Relaxed structures from a DFT study of La on Ti's site in a stack of orthorhombic Hf0.5Zr0.5O2 between TiN(111) electrodes with 5.6 more O per nm²

They can include metastable forms and reference structures, such as a clean host or a free molecule. Learned potentials proposed many of the starting structures, and made any amorphous part.

A periodic cell (Hf36LaN60O162Ti79Zr36), relaxed in r2SCAN:
374
Lattice="15.1531 0 0 0 10.5307 0 -0.4786 1.3889 25.1728" pbc="T T T"
Ti 1.754 2.484 0.021
Ti 4.725 2.546 0.001
Ti 9.239 5.076 0.02
Ti 12.342 5.213 0.03
Ti 1.734 7.763 0.032
Ti 4.702 7.818 0
Ti 10.793 7.792 0.015
Ti 9.239 10.327 0.025
Ti 3.215 10.355 0.034
Ti 3.251 5.11 0.058
N 12.298 3.437 1.007
N 10.763 0.749 1.094
N 1.712 0.756 1.118
N 4.734 0.77 1.101
N 7.749 0.756 1.109
N 13.821 0.82 1.052
N 0.227 3.426 1.073
N 3.237 3.38 1.148
N 6.247 3.416 1.089
N 1.697 6.018 1.109
N 7.751 6.029 1.103
N 10.796 5.998 1.064
N 4.74 6.058 1.122
N 13.826 6.068 1.124
N 9.272 8.619 1.14
N 0.174 8.689 1.061
N 6.25 8.678 1.088
N 12.32 8.702 1.078
N 9.239 3.354 1.15
N 3.221 8.646 1.151
Ti 0.173 1.635 2.275
Ti 3.212 1.635 2.283
Ti 6.248 1.65 2.287
Ti 9.271 1.631 2.292
Ti 12.328 1.668 2.251
Ti 1.709 4.283 2.284
Ti 4.757 4.28 2.299
Ti 7.742 4.267 2.299
Ti 10.768 4.266 2.267
Ti 13.845 4.303 2.263
Ti 0.167 6.915 2.299
Ti 3.244 6.922 2.305
Ti 6.246 6.914 2.29
Ti 9.282 6.906 2.287
Ti 12.319 6.934 2.292
Ti 4.738 9.535 2.297
Ti 7.756 9.536 2.304
Ti 10.776 9.543 2.277
Ti 1.716 9.553 2.282
Ti 13.819 9.583 2.264
N 1.698 2.529 3.516
N 4.766 2.503 3.521
N 7.761 2.505 3.546
N 10.774 2.518 3.506
N 13.82 2.547 3.502
N 6.258 5.141 3.548
N 9.272 5.14 3.541
N 0.186 5.17 3.536
N 3.233 5.165 3.535
N 12.311 5.173 3.521
N 1.694 7.803 3.524
N 7.764 7.777 3.546
N 10.8 7.793 3.534
N 13.825 7.815 3.52
N 3.223 10.42 3.542
N 6.248 10.401 3.546
N 9.265 10.4 3.545
N 12.308 10.437 3.51
N 0.178 10.45 3.518
N 4.742 7.793 3.553
Ti 0.172 3.385 4.744
Ti 3.273 3.38 4.74
Ti 12.277 3.398 4.739
Ti 7.753 0.741 4.79
Ti 1.69 0.79 4.769
Ti 4.745 0.765 4.79
Ti 10.783 0.774 4.774
Ti 13.814 0.813 4.763
Ti 6.275 3.358 4.812
Ti 9.265 3.39 4.783
Ti 4.763 6.032 4.775
Ti 7.765 6.029 4.788
Ti 10.786 6.036 4.778
Ti 1.714 6.07 4.762
Ti 13.816 6.068 4.787
Ti 6.261 8.627 4.815
Ti 9.27 8.647 4.787
Ti 0.179 8.716 4.765
Ti 3.214 8.665 4.779
Ti 12.328 8.679 4.763
N 9.281 1.64 5.949
N 3.253 1.654 5.887
N 12.267 1.677 5.899
N 1.83 4.229 5.86
N 13.727 4.237 5.923
N 10.773 4.312 5.944
N 0.206 7.013 5.886
N 3.226 6.957 5.946
N 10.79 9.581 5.949
N 6.24 1.608 6.001
N 0.178 1.677 5.996
N 4.766 4.243 5.951
N 7.773 4.216 6.028
N 6.253 6.882 5.99
N 9.294 6.908 5.952
N 12.313 6.967 5.961
N 4.723 9.534 5.981
N 7.768 9.486 6.026
N 1.697 9.56 5.977
N 13.813 9.555 5.977
Ti 1.825 2.457 6.991
Ti 10.801 2.571 7.027
Ti 3.314 5.223 7.016
Ti 10.804 7.834 7.034
Ti 3.199 10.492 7.042
Ti 12.282 10.496 7.036
Ti 7.765 2.376 7.117
Ti 4.689 2.516 7.081
Ti 13.717 2.47 7.078
Ti 6.256 5.137 7.073
Ti 9.273 5.209 7.073
Ti 12.239 5.222 7.062
Ti 7.781 7.665 7.114
Ti 1.747 7.811 7.097
Ti 4.725 7.784 7.076
Ti 13.858 7.784 7.129
Ti 6.251 10.38 7.085
Ti 0.17 10.451 7.069
Ti 9.271 10.464 7.076
La 0.277 5.125 7.402
O 10.765 0.855 8.267
O 3.187 3.506 8.264
O 12.231 3.473 8.339
O 10.732 6.141 8.3
O 3.235 8.787 8.284
O 12.307 8.791 8.274
O 1.635 0.857 8.375
O 4.747 5.909 8.422
O 7.635 0.607 8.479
O 4.601 0.657 8.505
O 13.908 0.746 8.496
O 6.374 3.22 8.497
O 9.337 3.244 8.518
O 7.666 5.848 8.452
O 6.375 8.512 8.505
O 9.356 8.517 8.515
O 2.108 6.175 8.62
O -0.069 8.82 8.615
O 14.855 3.239 8.708
O 13.687 6.214 8.726
Hf 0.415 1.736 9.843
Hf 0.415 7.081 9.817
Hf 8.005 9.483 9.843
Hf 13.423 9.646 9.786
Hf 5.792 1.623 9.916
Hf 8.013 4.204 9.859
Hf 13.371 4.436 9.871
Hf 5.784 6.876 9.911
Hf 10.592 1.955 9.992
Hf 3.14 4.691 9.978
Hf 10.527 7.181 10.048
Hf 3.265 9.867 10.025
O 1.768 3.216 10.633
O 12.051 11.077 10.648
O 11.95 5.758 10.699
O 1.822 8.482 10.669
O 4.526 3.165 10.754
O 6.569 5.21 10.824
O 9.176 5.752 10.76
O 4.578 8.437 10.803
O 11.976 8.493 10.818
O 9.273 11.08 10.752
O 1.88 0.643 10.914
O 7.169 2.624 10.948
O 11.972 3.238 10.893
O 7.2 7.848 10.916
O 6.646 10.509 10.895
O 1.776 5.939 11.028
O 9.445 3.303 11.245
O 4.329 5.968 11.194
O 14.483 8.46 11.201
O 9.405 8.654 11.195
O 14.518 11.075 11.166
O 4.392 0.697 11.259
O 14.464 3.205 11.267
O 14.445 5.842 11.254
Zr 3.022 2.161 12.081
Zr 10.786 4.692 12.142
Zr 3.017 7.398 12.123
Zr 10.821 10.018 12.069
Zr 13.005 1.915 12.182
Zr 0.784 4.568 12.218
Zr 13.005 7.195 12.175
Zr 0.861 9.834 12.198
O 10.574 6.823 12.324
Zr 8.408 1.701 12.405
Zr 5.413 4.34 12.372
Zr 8.411 7.053 12.427
Zr 5.417 9.65 12.44
O 1.604 3.077 13.45
O 6.816 3.14 13.445
O 11.777 3.202 13.43
O 12.346 5.647 13.408
O 7.046 5.777 13.381
O 6.857 8.414 13.418
O 11.853 8.552 13.431
O 6.979 11.04 13.434
O 12.249 10.986 13.443
O 2.088 5.865 13.501
O 1.599 8.349 13.467
O 2.072 11.125 13.468
O 4.265 2.677 13.69
O 4.292 7.953 13.707
O 9.562 10.545 13.67
O 9.634 5.201 13.837
O 14.137 2.441 13.949
O 14.149 7.705 13.922
O 14.873 10.368 13.909
O -0.239 5.071 14
O 9.162 2.577 14.084
O 4.682 5.256 14.063
O 4.653 10.527 14.124
O 9.142 7.871 14.17
Hf 10.863 1.609 14.626
Hf 2.988 4.266 14.649
Hf 10.887 6.887 14.583
Hf 0.682 1.579 14.725
Hf 5.777 1.66 14.725
Hf 13.199 4.195 14.699
Hf 8.045 4.255 14.715
Hf 0.681 6.845 14.737
Hf 5.811 6.9 14.7
Hf 2.978 9.523 14.676
Hf 13.206 9.496 14.701
Hf 8.05 9.556 14.727
O 11.802 2.978 15.924
O 12.157 5.627 15.878
O 7.101 5.659 15.947
O 11.799 8.254 15.914
O 12.156 10.88 15.94
O 1.707 2.976 15.968
O 6.74 3.024 15.995
O 2.069 5.605 16.004
O 1.714 8.236 15.983
O 6.742 8.298 15.974
O 2.05 10.871 15.995
O 7.091 10.937 15.971
O 9.781 1.086 16.381
O 4.086 3.723 16.398
O 9.807 6.378 16.383
O 4.073 8.993 16.425
O 4.745 1.147 16.515
O 14.828 1.054 16.484
O 14.173 3.708 16.496
O 9.094 3.759 16.479
O -0.311 6.332 16.497
O 4.755 6.409 16.473
O 14.203 8.973 16.461
O 9.086 9.064 16.504
Zr 13.159 1.944 17.225
Zr 8.152 1.972 17.236
Zr 10.788 4.61 17.172
Zr 8.177 7.239 17.228
Zr 13.162 7.228 17.192
Zr 5.713 9.873 17.248
Zr 10.782 9.864 17.229
Zr 3.074 1.978 17.281
Zr 0.694 4.583 17.272
Zr 5.714 4.611 17.25
Zr 3.089 7.227 17.273
Zr 0.692 9.851 17.3
O 12.164 5.866 18.43
O 11.789 3.232 18.474
O 7.109 5.911 18.504
O 11.814 8.496 18.472
O 12.155 11.138 18.535
O 7.114 11.164 18.522
O 1.724 3.274 18.579
O 6.768 3.281 18.56
O 2.056 5.899 18.578
O 1.739 8.538 18.588
O 6.756 8.542 18.56
O 2.047 11.176 18.583
O 9.762 5.202 18.904
O 14.213 7.849 18.945
O 14.213 2.539 18.957
O 4.112 2.602 19.024
O 9.156 2.552 18.981
O -0.337 5.2 19.002
O 4.687 5.221 18.978
O 9.167 7.836 18.968
O 4.125 7.859 19.015
O -0.33 10.457 19.045
O 4.698 10.484 18.994
O 9.772 10.462 18.982
Hf 13.129 4.281 19.703
Hf 10.857 6.916 19.722
Hf 0.674 1.681 19.817
Hf 5.787 1.683 19.759
Hf 10.812 1.678 19.771
Hf 3.062 4.313 19.836
Hf 8.167 4.309 19.779
Hf 0.664 6.937 19.775
Hf 5.793 6.942 19.757
Hf 13.139 9.532 19.763
Hf 3.102 9.563 19.833
Hf 8.133 9.555 19.783
O 12.154 5.622 20.94
O 11.809 2.993 21.042
O 11.787 8.265 21.023
O 7.082 5.604 21.054
O 7.086 10.878 21.067
O 12.182 10.944 21.139
O 1.678 2.996 21.168
O 6.743 3.006 21.155
O 2.05 5.636 21.168
O 6.772 8.241 21.17
O 1.665 8.265 21.183
O 2.1 10.885 21.164
O 9.693 6.277 21.317
O 9.196 3.646 21.432
O 14.176 3.649 21.359
O 4.714 6.301 21.403
O -0.363 6.357 21.424
O 14.133 8.978 21.431
O 9.719 11.546 21.418
O 4.733 11.579 21.421
O 4.104 3.663 21.537
O 4.114 8.896 21.543
O 9.174 8.915 21.463
O -0.32 11.561 21.524
Zr 3.129 1.94 22.244
Zr 8.171 1.947 22.227
Zr 10.798 9.819 22.217
Zr 13.248 2.057 22.331
Zr 10.827 4.68 22.284
Zr 3.12 7.127 22.289
Zr 8.186 7.133 22.26
Zr 0.58 9.811 22.26
Zr 0.442 4.703 22.363
Zr 5.685 4.691 22.377
Zr 5.677 9.937 22.385
Zr 13.236 7.257 22.51
O 11.685 6.269 23.323
O 14.045 5.475 23.625
O 11.863 3.177 23.735
O 7.045 5.827 23.723
O 11.889 8.798 23.686
O -0.259 3.018 23.82
O 9.579 5.25 23.812
O 4.245 5.686 23.85
O -0.229 8.384 23.805
O 7.202 10.994 23.762
O 5.762 3.174 23.873
O 1.454 5.679 23.916
O 5.755 8.458 23.899
O 1.248 10.893 23.922
O 4.253 10.928 23.857
O 13.355 11.155 23.88
O 8.696 2.817 23.984
O 2.759 2.951 23.976
O 2.744 8.249 23.967
O 8.764 8.167 23.963
O 10.261 10.875 23.966
Ti 13.422 3.977 25.086
Ti -0.319 6.614 25.097
Ti 5.727 6.577 25.148
Ti 13.34 9.176 25.095
Ti 5.755 11.837 25.14
Ti 11.811 11.85 25.149
Ti -0.267 11.881 25.134
Ti 7.272 3.882 25.169
Ti 10.227 3.875 25.167
Ti 7.3 9.171 25.162
